Relaxed surfaces of W5S20Na4 (P1)

Miller indices refer to the conventional cell with roughly a = 8.4 Å, b = 5.5 Å, c = 15.8 Å, alpha = 84.8°, beta = 93.4°, gamma = 70.9°. A slab's termination, or an adsorbate's site, needn't be the most stable one. Unless it was free, the lattice is the bulk crystal's, which may come from another functional.

A (001) slab (4 Na, 20 S and 5 W atoms), relaxed in r2SCAN+rVV10 with the first 6 atoms held:
29
Lattice="5.4686 0 0 2.7318 7.8933 0 0 0 27.5016" pbc="T T F"
S 4.726 0.337 13.564
S 2.221 4.855 13.84
S 6.41 6.464 13.875
Na 2.649 1.657 14.998
S 5.431 1.104 15.365
S 2.685 4.327 15.8
S 0.926 1.566 7.404
S 3.662 3.147 7.406
S 6.397 4.721 7.405
S 3.658 6.3 7.404
S 6.395 7.88 7.402
W 2.75 1.567 8.968
W 5.484 3.144 8.973
W 2.75 4.724 8.975
W 5.481 6.299 8.968
W 2.75 7.88 8.972
S 0.93 1.566 10.541
S 3.662 3.142 10.544
S 6.393 4.723 10.539
S 3.662 6.303 10.544
S 6.39 7.878 10.525
Na 5.423 4.165 16.368
Na 2.646 6.865 17.175
S 5.374 6.796 17.705
S 5.407 2.146 18.358
Na 2.705 1.496 18.831
S 5.541 6.286 19.717
S 6.962 4.8 19.886
S 6.031 2.98 20.165

A (001) slab (4 Na, 20 S and 5 W atoms), relaxed in r2SCAN+rVV10 with the first 6 atoms held:
29
Lattice="5.4686 0 0 2.7318 7.8933 0 0 0 27.4621" pbc="T T F"
S 1.215 0.382 11.563
S 4.01 3.613 12.164
Na 1.349 2.922 12.753
S 5.623 6.275 13.646
S 4.166 7.735 13.562
S 4.709 4.444 13.938
S 3.329 1.792 7.341
S 5.095 7.881 7.611
S 6.465 6.346 7.707
Na 1.208 3.138 8.809
S 3.971 2.588 9.159
S 6.702 5.797 9.702
Na 3.967 5.66 10.227
Na 3.957 0.475 11.005
S 0.908 1.574 16.919
S 3.638 3.142 16.926
S 6.381 4.727 16.923
S 3.641 6.308 16.918
S 6.375 7.889 16.918
W 2.73 1.569 18.493
W 5.464 3.149 18.489
W 2.733 4.728 18.489
W 5.465 6.308 18.484
W 2.729 7.886 18.486
S 0.906 1.57 20.056
S 3.642 3.149 20.058
S 6.377 4.73 20.054
S 3.643 6.308 20.053
S 6.376 7.883 20.055
